Relaxed crystal structures

TlPuO3 (P4/mbm), relaxed in r2SCAN:
{"group": "P4/mbm", "cell": {"a": 6.108, "c": 4.346}, "sites": [["Tl", "2a", 0, 0, 0], ["Pu", "2c", 0, 0.5, 0.5], ["O", "2d", 0, 0.5, 0], ["O", "4h", 0.228, 0.728, 0.5]]}

PbTiO3 (Pm-3m), relaxed in LDA:
{"group": "Pm-3m", "cell": {"a": 3.884}, "sites": [["Pb", "1a", 0, 0, 0], ["Ti", "1b", 0.5, 0.5, 0.5], ["O", "3c", 0, 0.5, 0.5]]}

TlTaO3 (P4mm), relaxed in r2SCAN:
{"group": "P4mm", "cell": {"a": 3.829, "c": 5.485}, "sites": [["Tl", "1a", 0, 0, 0], ["Ta", "1b", 0.5, 0.5, 0.5158], ["O", "1b", 0.5, 0.5, 0.1898], ["O", "2c", 0.5, 0, 0.6052]]}

BiAlO3 (R3m), relaxed in r2SCAN:
{"group": "R3m", "cell": {"a": 5.375, "c": 6.729}, "sites": [["Bi", "3a", 0, 0, 0], ["Al", "3a", 0, 0, 0.5585], ["O", "9b", 0.1723, -0.1723, 0.4185]]}
